Relaxed structures from a DFT study of AlMe3 adsorbed on bare β-Mo2N(001)

They can include metastable forms and reference structures, such as a clean host or a free molecule. Learned potentials proposed many of the starting structures, and made any amorphous part.

A slab (AlC3H9Mo64N32), relaxed in r2SCAN+rVV10 with the first 48 atoms held:
109
Lattice="12.0144 0 0 0 12.0144 0 0 0 27" pbc="T T F"
Mo 3.004 0 5
Mo 9.011 0 5
Mo 0 3.004 5
Mo 6.007 3.004 5
Mo 3.004 6.007 5
Mo 9.011 6.007 5
Mo 0 9.011 5
Mo 6.007 9.011 5
N 4.505 1.502 5.111
N 10.513 1.502 5.111
N 1.502 4.505 5.111
N 7.509 4.505 5.111
N 4.505 7.509 5.111
N 10.513 7.509 5.111
N 1.502 10.513 5.111
N 7.509 10.513 5.111
Mo 0 0 5.221
Mo 6.007 0 5.221
Mo 3.004 3.004 5.221
Mo 9.011 3.004 5.221
Mo 0 6.007 5.221
Mo 6.007 6.007 5.221
Mo 3.004 9.011 5.221
Mo 9.011 9.011 5.221
Mo 1.502 1.502 6.975
Mo 7.509 1.502 6.975
Mo 4.505 4.505 6.975
Mo 10.513 4.505 6.975
Mo 1.502 7.509 6.975
Mo 7.509 7.509 6.975
Mo 4.505 10.513 6.975
Mo 10.513 10.513 6.975
N 3.004 0 7.085
N 9.011 0 7.085
N 0 3.004 7.085
N 6.007 3.004 7.085
N 3.004 6.007 7.085
N 9.011 6.007 7.085
N 0 9.011 7.085
N 6.007 9.011 7.085
Mo 4.505 1.502 7.196
Mo 10.513 1.502 7.196
Mo 1.502 4.505 7.196
Mo 7.509 4.505 7.196
Mo 4.505 7.509 7.196
Mo 10.513 7.509 7.196
Mo 1.502 10.513 7.196
Mo 7.509 10.513 7.196
N 7.511 7.514 9.05
N 1.502 1.502 9.088
N 7.516 1.51 9.077
N 4.514 4.512 9.077
N 10.518 4.508 9.05
N 1.49 7.505 9.069
N 4.505 10.512 9.088
N 10.508 10.501 9.069
Mo 6.007 0.011 9.188
Mo 3.015 3.004 9.188
Mo 9.03 3.024 9.167
Mo 6.027 6.026 9.164
Mo 11.991 5.991 9.177
Mo 2.995 9.01 9.185
Mo 8.994 8.987 9.178
Mo 0 12.007 9.185
Mo -0.001 3.011 9.315
Mo 5.993 2.989 9.297
Mo 3.003 6.005 9.296
Mo 9.007 6.003 9.308
Mo 0.035 9.045 9.295
Mo 6.015 9.01 9.315
Mo 2.998 12.009 9.311
Mo 9.008 12.013 9.297
Mo 4.503 1.5 10.967
Mo 10.506 1.497 10.96
Mo 1.513 4.512 10.967
Mo 7.483 4.48 10.966
Mo 4.501 7.503 10.959
Mo 10.549 7.544 11.02
Mo 1.511 10.521 10.963
Mo 7.516 10.525 10.968
Mo 1.481 1.52 11.071
Mo 7.46 1.453 11.063
Mo 4.456 4.457 11.063
Mo 10.44 4.524 11.122
Mo 7.53 7.438 11.121
Mo 1.582 7.53 11.052
Mo 4.524 10.493 11.071
Mo 10.534 10.591 11.052
N 8.98 2.951 11.29
N 0.066 6 11.288
N 5.956 5.978 11.287
N 9.004 9.077 11.29
N 0.021 0.017 11.39
N 2.99 2.973 11.388
N 3.021 9.033 11.389
N 5.976 12.001 11.388
Al 9.281 6.277 12.915
H 11.422 8.397 12.962
H 10.701 3.853 13.204
H 6.859 7.697 13.204
C 10.704 7.706 13.438
C 9.988 4.558 13.691
C 7.563 6.982 13.69
H 9.161 3.921 14.014
H 6.925 6.155 14.012
H 11.33 7.077 14.076
H 10.076 8.357 14.052
H 10.558 4.883 14.566
H 7.889 7.55 14.566

A slab (AlC3H9Mo64N32), relaxed in r2SCAN+rVV10 with the first 48 atoms held:
109
Lattice="12.0144 0 0 0 12.0144 0 0 0 27" pbc="T T F"
Mo 3.004 0 5
Mo 9.011 0 5
Mo 0 3.004 5
Mo 6.007 3.004 5
Mo 3.004 6.007 5
Mo 9.011 6.007 5
Mo 0 9.011 5
Mo 6.007 9.011 5
N 4.505 1.502 5.111
N 10.513 1.502 5.111
N 1.502 4.505 5.111
N 7.509 4.505 5.111
N 4.505 7.509 5.111
N 10.513 7.509 5.111
N 1.502 10.513 5.111
N 7.509 10.513 5.111
Mo 0 0 5.221
Mo 6.007 0 5.221
Mo 3.004 3.004 5.221
Mo 9.011 3.004 5.221
Mo 0 6.007 5.221
Mo 6.007 6.007 5.221
Mo 3.004 9.011 5.221
Mo 9.011 9.011 5.221
Mo 1.502 1.502 6.975
Mo 7.509 1.502 6.975
Mo 4.505 4.505 6.975
Mo 10.513 4.505 6.975
Mo 1.502 7.509 6.975
Mo 7.509 7.509 6.975
Mo 4.505 10.513 6.975
Mo 10.513 10.513 6.975
N 3.004 0 7.085
N 9.011 0 7.085
N 0 3.004 7.085
N 6.007 3.004 7.085
N 3.004 6.007 7.085
N 9.011 6.007 7.085
N 0 9.011 7.085
N 6.007 9.011 7.085
Mo 4.505 1.502 7.196
Mo 10.513 1.502 7.196
Mo 1.502 4.505 7.196
Mo 7.509 4.505 7.196
Mo 4.505 7.509 7.196
Mo 10.513 7.509 7.196
Mo 1.502 10.513 7.196
Mo 7.509 10.513 7.196
N 7.505 7.503 9.049
N 4.499 10.509 9.05
N 1.503 1.503 9.088
N 7.501 1.492 9.08
N 4.508 4.515 9.067
N 10.514 4.507 9.088
N 1.511 7.511 9.067
N 10.503 10.505 9.079
Mo 12.004 0.002 9.188
Mo 3.006 3.014 9.187
Mo 9.013 2.994 9.187
Mo 0.01 6.01 9.187
Mo 6.019 6.028 9.163
Mo 3.024 9.022 9.159
Mo 8.987 8.988 9.175
Mo 5.984 11.99 9.177
Mo 9.029 0.018 9.296
Mo 0.004 3.007 9.312
Mo 6.013 3.006 9.297
Mo 2.975 5.978 9.293
Mo 9.005 6.009 9.314
Mo 0.002 9.016 9.297
Mo 6.012 9.016 9.307
Mo 3.006 12.009 9.315
Mo 4.511 1.513 10.96
Mo 10.514 1.503 10.968
Mo 1.492 4.496 10.96
Mo 7.499 4.494 10.966
Mo 4.478 7.484 11.034
Mo 10.523 7.515 10.96
Mo 1.49 10.503 10.965
Mo 7.538 10.54 10.972
Mo 1.521 1.48 11.072
Mo 7.556 1.551 11.065
Mo 4.474 4.431 11.052
Mo 10.491 4.524 11.072
Mo 1.428 7.476 11.052
Mo 7.499 7.591 11.121
Mo 4.591 10.505 11.121
Mo 10.563 10.56 11.065
N 6.042 0.061 11.304
N 6.02 5.941 11.265
N 2.938 9.026 11.26
N 9.07 9.044 11.302
N 0.013 0.031 11.389
N 2.978 2.987 11.392
N 9.041 3.016 11.388
N 11.998 5.982 11.392
Al 5.765 8.765 12.875
H 8.172 7.317 13.191
H 4.318 11.168 13.199
C 4.285 7.308 13.405
H 4.434 6.23 13.483
H 3.224 7.539 13.514
C 7.429 7.978 13.694
C 4.986 10.429 13.698
H 8.04 8.787 14.103
H 5.796 11.043 14.101
H 4.728 7.689 14.344
H 7.072 7.341 14.508
H 4.356 10.07 14.518

A slab (AlC3H9Mo64N32), relaxed in r2SCAN+rVV10 with the first 48 atoms held:
109
Lattice="12.0144 0 0 0 12.0144 0 0 0 27" pbc="T T F"
Mo 3.004 0 5
Mo 9.011 0 5
Mo 0 3.004 5
Mo 6.007 3.004 5
Mo 3.004 6.007 5
Mo 9.011 6.007 5
Mo 0 9.011 5
Mo 6.007 9.011 5
N 4.505 1.502 5.111
N 10.513 1.502 5.111
N 1.502 4.505 5.111
N 7.509 4.505 5.111
N 4.505 7.509 5.111
N 10.513 7.509 5.111
N 1.502 10.513 5.111
N 7.509 10.513 5.111
Mo 0 0 5.221
Mo 6.007 0 5.221
Mo 3.004 3.004 5.221
Mo 9.011 3.004 5.221
Mo 0 6.007 5.221
Mo 6.007 6.007 5.221
Mo 3.004 9.011 5.221
Mo 9.011 9.011 5.221
Mo 1.502 1.502 6.975
Mo 7.509 1.502 6.975
Mo 4.505 4.505 6.975
Mo 10.513 4.505 6.975
Mo 1.502 7.509 6.975
Mo 7.509 7.509 6.975
Mo 4.505 10.513 6.975
Mo 10.513 10.513 6.975
N 3.004 0 7.085
N 9.011 0 7.085
N 0 3.004 7.085
N 6.007 3.004 7.085
N 3.004 6.007 7.085
N 9.011 6.007 7.085
N 0 9.011 7.085
N 6.007 9.011 7.085
Mo 4.505 1.502 7.196
Mo 10.513 1.502 7.196
Mo 1.502 4.505 7.196
Mo 7.509 4.505 7.196
Mo 4.505 7.509 7.196
Mo 10.513 7.509 7.196
Mo 1.502 10.513 7.196
Mo 7.509 10.513 7.196
N 7.515 1.506 9.05
N 4.509 4.512 9.049
N 1.511 1.51 9.079
N 10.503 4.503 9.067
N 1.5 7.507 9.088
N 7.506 7.5 9.067
N 4.513 10.522 9.08
N 10.511 10.511 9.088
Mo 6.031 0.024 9.177
Mo 3.027 3.026 9.176
Mo 8.991 2.992 9.16
Mo 5.995 5.987 9.16
Mo 12.004 6.005 9.187
Mo 3.001 9.02 9.188
Mo 9.009 9.001 9.187
Mo 0.011 12.012 9.187
Mo 9.008 0.006 9.315
Mo 6.002 2.998 9.307
Mo 12.012 2.998 9.297
Mo 3.01 6.005 9.315
Mo 9.04 6.036 9.293
Mo 6.002 9.008 9.297
Mo 12.011 9.008 9.312
Mo 2.985 11.996 9.297
Mo 4.476 1.474 10.972
Mo 10.524 1.512 10.965
Mo 1.491 4.5 10.96
Mo 7.535 4.531 11.033
Mo 4.516 7.521 10.965
Mo 10.523 7.518 10.96
Mo 1.501 10.511 10.968
Mo 7.503 10.501 10.96
Mo 1.451 1.455 11.065
Mo 7.424 1.51 11.121
Mo 4.515 4.422 11.12
Mo 10.587 4.537 11.052
Mo 1.524 7.49 11.071
Mo 7.541 7.582 11.052
Mo 4.458 10.463 11.065
Mo 10.493 10.534 11.072
N 2.944 2.97 11.302
N 9.076 2.99 11.261
N 5.993 6.073 11.262
N 5.973 11.954 11.305
N 0.017 6.033 11.392
N 2.973 8.998 11.389
N 9.036 9.027 11.392
N 12.001 11.984 11.388
Al 6.253 3.247 12.876
H 7.697 0.839 13.194
H 3.849 4.694 13.197
C 7.716 4.721 13.404
H 8.79 4.552 13.491
H 7.504 5.786 13.507
C 7.038 1.585 13.697
C 4.591 4.03 13.699
H 6.23 0.976 14.11
H 3.98 3.221 14.106
H 7.319 4.29 14.342
H 7.678 1.943 14.508
H 4.948 4.665 14.515

A slab (AlC3H9Mo64N32), relaxed in r2SCAN+rVV10 with the first 48 atoms held:
109
Lattice="12.0144 0 0 0 12.0144 0 0 0 27" pbc="T T F"
Mo 3.004 0 5
Mo 9.011 0 5
Mo 0 3.004 5
Mo 6.007 3.004 5
Mo 3.004 6.007 5
Mo 9.011 6.007 5
Mo 0 9.011 5
Mo 6.007 9.011 5
N 4.505 1.502 5.111
N 10.513 1.502 5.111
N 1.502 4.505 5.111
N 7.509 4.505 5.111
N 4.505 7.509 5.111
N 10.513 7.509 5.111
N 1.502 10.513 5.111
N 7.509 10.513 5.111
Mo 0 0 5.221
Mo 6.007 0 5.221
Mo 3.004 3.004 5.221
Mo 9.011 3.004 5.221
Mo 0 6.007 5.221
Mo 6.007 6.007 5.221
Mo 3.004 9.011 5.221
Mo 9.011 9.011 5.221
Mo 1.502 1.502 6.975
Mo 7.509 1.502 6.975
Mo 4.505 4.505 6.975
Mo 10.513 4.505 6.975
Mo 1.502 7.509 6.975
Mo 7.509 7.509 6.975
Mo 4.505 10.513 6.975
Mo 10.513 10.513 6.975
N 3.004 0 7.085
N 9.011 0 7.085
N 0 3.004 7.085
N 6.007 3.004 7.085
N 3.004 6.007 7.085
N 9.011 6.007 7.085
N 0 9.011 7.085
N 6.007 9.011 7.085
Mo 4.505 1.502 7.196
Mo 10.513 1.502 7.196
Mo 1.502 4.505 7.196
Mo 7.509 4.505 7.196
Mo 4.505 7.509 7.196
Mo 10.513 7.509 7.196
Mo 1.502 10.513 7.196
Mo 7.509 10.513 7.196
N 1.514 1.508 9.067
N 7.507 1.506 9.068
Mo 3.017 2.988 9.116
N 4.499 4.492 9.067
N 10.51 4.503 9.078
N 1.504 7.512 9.078
N 7.5 7.497 9.092
N 4.502 10.515 9.067
N 10.524 10.522 9.092
Mo 0.028 0.028 9.206
Mo 9.007 3.006 9.184
Mo 5.981 5.979 9.205
Mo 12.004 6.018 9.182
Mo 3 9.015 9.183
Mo 9.015 9.007 9.185
Mo 6.009 12.012 9.163
Mo 6.013 3.018 9.323
Mo 12.006 2.991 9.308
Mo 3.016 6.016 9.306
Mo 9.002 6.004 9.306
Mo 0.003 9.019 9.306
Mo 6.013 9.01 9.299
Mo 2.989 12.008 9.321
Mo 9.012 12.011 9.3
Mo 1.464 4.545 10.932
Mo 4.539 1.465 11.014
Mo 10.489 1.499 10.966
Mo 7.525 4.51 10.971
Mo 4.509 7.534 10.964
Mo 10.517 7.505 10.962
Mo 1.498 10.498 10.971
Mo 4.501 10.485 11.049
Mo 7.513 10.508 10.96
Mo 1.4 1.443 11.114
Mo 7.535 1.505 11.05
Mo 10.521 4.497 11.063
Mo 4.561 4.617 11.11
Mo 1.511 7.501 11.062
Mo 7.537 7.544 11.076
Mo 10.478 10.484 11.076
N 2.981 3.034 11.208
N 6.046 11.977 11.303
N 9.013 3.008 11.376
N 12.001 6.022 11.377
N 6.066 6.07 11.38
N 2.999 9.009 11.374
N 9.018 9.003 11.392
N 11.953 11.957 11.378
Al 3.235 2.763 13.073
H 0.792 1.361 13.243
H 4.649 5.172 13.267
H 4.764 0.335 13.41
C 4.715 1.419 13.511
H 5.722 1.818 13.632
C 1.503 2.036 13.766
C 3.94 4.493 13.786
H 0.863 2.845 14.128
H 3.137 5.157 14.114
H 4.239 1.542 14.502
H 1.796 1.427 14.631
H 4.519 4.202 14.672

A slab (AlC3H9Mo64N32), relaxed in rev-vdW-DF2 with the first 48 atoms held:
109
Lattice="12.0456 0 0 0 12.0456 0 0 0 27.0702" pbc="T T F"
Mo 3.012 0 5.013
Mo 9.034 0 5.013
Mo 0 3.012 5.013
Mo 6.023 3.012 5.013
Mo 3.012 6.023 5.013
Mo 9.034 6.023 5.013
Mo 0 9.034 5.013
Mo 6.023 9.034 5.013
N 4.517 1.506 5.124
N 10.54 1.506 5.124
N 1.506 4.517 5.124
N 7.529 4.517 5.124
N 4.517 7.529 5.124
N 10.54 7.529 5.124
N 1.506 10.54 5.124
N 7.529 10.54 5.124
Mo 0 0 5.235
Mo 6.023 0 5.235
Mo 3.012 3.012 5.235
Mo 9.034 3.012 5.235
Mo 0 6.023 5.235
Mo 6.023 6.023 5.235
Mo 3.012 9.034 5.235
Mo 9.034 9.034 5.235
Mo 1.506 1.506 6.993
Mo 7.529 1.506 6.993
Mo 4.517 4.517 6.993
Mo 10.54 4.517 6.993
Mo 1.506 7.529 6.993
Mo 7.529 7.529 6.993
Mo 4.517 10.54 6.993
Mo 10.54 10.54 6.993
N 3.012 0 7.103
N 9.034 0 7.103
N 0 3.012 7.103
N 6.023 3.012 7.103
N 3.012 6.023 7.103
N 9.034 6.023 7.103
N 0 9.034 7.103
N 6.023 9.034 7.103
Mo 4.517 1.506 7.215
Mo 10.54 1.506 7.215
Mo 1.506 4.517 7.215
Mo 7.529 4.517 7.215
Mo 4.517 7.529 7.215
Mo 10.54 7.529 7.215
Mo 1.506 10.54 7.215
Mo 7.529 10.54 7.215
N 1.511 1.511 9.103
N 7.533 1.509 9.078
N 4.52 4.521 9.079
N 10.533 4.516 9.094
N 1.506 7.527 9.111
N 7.527 7.521 9.094
N 4.523 10.546 9.103
N 10.539 10.54 9.111
Mo 6.041 0.017 9.197
Mo 3.028 3.03 9.197
Mo 9.016 3.001 9.195
Mo 6.013 6.004 9.195
Mo 12.041 6.022 9.207
Mo 3.01 9.041 9.208
Mo 9.033 9.03 9.207
Mo 0.007 12.044 9.208
Mo 9.032 0.007 9.333
Mo 6.018 3.006 9.324
Mo 12.044 3.007 9.318
Mo 3.018 6.02 9.334
Mo 9.058 6.046 9.311
Mo 6.018 9.032 9.318
Mo 12.043 9.032 9.33
Mo 3 12.034 9.316
Mo 4.491 1.48 11.006
Mo 10.554 1.51 11.007
Mo 1.494 4.515 11
Mo 4.522 7.543 11.007
Mo 10.547 7.536 10.999
Mo 1.505 10.539 11.009
Mo 7.526 10.529 11
Mo 1.467 1.467 11.096
Mo 7.556 4.545 11.068
Mo 10.605 4.543 11.085
Mo 1.52 7.514 11.103
Mo 7.554 7.594 11.085
Mo 4.478 10.502 11.096
Mo 10.526 10.554 11.103
Mo 7.46 1.518 11.153
Mo 4.529 4.449 11.153
N 2.961 2.985 11.325
N 9.097 3 11.302
N 6.011 6.086 11.302
N 5.996 11.995 11.325
N 0.012 6.044 11.407
N 2.986 9.027 11.402
N 9.055 9.046 11.407
N 12.039 12.02 11.402
Al 6.268 3.255 12.911
H 7.734 0.836 13.221
H 3.848 4.72 13.222
C 7.752 4.736 13.439
H 8.828 4.538 13.537
H 7.565 5.815 13.529
C 7.069 1.587 13.727
C 4.599 4.054 13.728
H 6.256 0.974 14.146
H 3.986 3.241 14.146
H 7.33 4.325 14.386
H 7.716 1.954 14.54
H 4.966 4.701 14.542

A slab (AlC3H9Mo64N32), relaxed in vdW-DF2 with the first 48 atoms held:
109
Lattice="12.3616 0 0 0 12.3616 0 0 0 27.7803" pbc="T T F"
Mo 3.091 0 5.144
Mo 9.271 0 5.144
Mo 0 3.091 5.144
Mo 6.181 3.091 5.144
Mo 3.091 6.181 5.144
Mo 9.271 6.181 5.144
Mo 0 9.271 5.144
Mo 6.181 9.271 5.144
N 4.635 1.545 5.259
N 10.817 1.545 5.259
N 1.545 4.635 5.259
N 7.726 4.635 5.259
N 4.635 7.726 5.259
N 10.817 7.726 5.259
N 1.545 10.817 5.259
N 7.726 10.817 5.259
Mo 0 0 5.372
Mo 6.181 0 5.372
Mo 3.091 3.091 5.372
Mo 9.271 3.091 5.372
Mo 0 6.181 5.372
Mo 6.181 6.181 5.372
Mo 3.091 9.271 5.372
Mo 9.271 9.271 5.372
Mo 1.545 1.545 7.177
Mo 7.726 1.545 7.177
Mo 4.635 4.635 7.177
Mo 10.817 4.635 7.177
Mo 1.545 7.726 7.177
Mo 7.726 7.726 7.177
Mo 4.635 10.817 7.177
Mo 10.817 10.817 7.177
N 3.091 0 7.29
N 9.271 0 7.29
N 0 3.091 7.29
N 6.181 3.091 7.29
N 3.091 6.181 7.29
N 9.271 6.181 7.29
N 0 9.271 7.29
N 6.181 9.271 7.29
Mo 4.635 1.545 7.404
Mo 10.817 1.545 7.404
Mo 1.545 4.635 7.404
Mo 7.726 4.635 7.404
Mo 4.635 7.726 7.404
Mo 10.817 7.726 7.404
Mo 1.545 10.817 7.404
Mo 7.726 10.817 7.404
N 7.736 1.549 9.33
N 4.64 4.646 9.331
N 10.803 4.63 9.346
N 7.72 7.712 9.345
N 1.555 1.556 9.359
Mo 9.249 3.083 9.441
Mo 6.173 6.159 9.441
N 1.544 7.722 9.37
N 4.646 10.827 9.359
N 10.812 10.814 9.37
Mo 6.208 0.024 9.456
Mo 3.114 3.117 9.456
Mo 12.353 6.176 9.459
Mo 3.089 9.277 9.46
Mo 9.266 9.262 9.459
Mo 0.006 12.36 9.46
Mo 9.269 0.006 9.627
Mo 6.174 3.083 9.598
Mo 12.357 3.084 9.605
Mo 3.097 6.179 9.627
Mo 9.309 6.218 9.601
Mo -0.001 9.27 9.622
Mo 6.175 9.267 9.605
Mo 3.061 12.332 9.603
Mo 4.599 1.508 11.303
Mo 10.82 1.564 11.314
Mo 1.538 4.627 11.307
Mo 4.654 7.73 11.314
Mo 10.827 7.737 11.308
Mo 1.544 10.815 11.316
Mo 7.717 10.809 11.307
Mo 1.488 1.491 11.406
Mo 7.74 4.651 11.385
Mo 10.904 4.694 11.392
Mo 1.574 7.71 11.415
Mo 7.784 7.812 11.392
Mo 4.582 10.759 11.406
Mo 10.799 10.844 11.415
Mo 7.613 1.562 11.453
Mo 4.652 4.522 11.452
N 3.025 3.046 11.638
N 9.343 3.081 11.586
N 6.17 6.251 11.586
N 6.138 12.297 11.638
N 0.028 6.217 11.724
N 3.06 9.258 11.719
N 9.306 9.298 11.724
N 12.348 12.33 11.719
Al 6.472 3.376 13.358
H 7.853 0.938 13.678
H 4.044 4.758 13.681
H 9.018 4.689 13.913
C 7.941 4.856 13.897
H 7.732 5.925 13.937
C 7.198 1.669 14.19
C 4.768 4.098 14.195
H 6.365 1.074 14.574
H 4.167 3.267 14.574
H 7.593 4.471 14.87
H 7.818 2.008 15.027
H 5.105 4.714 15.036
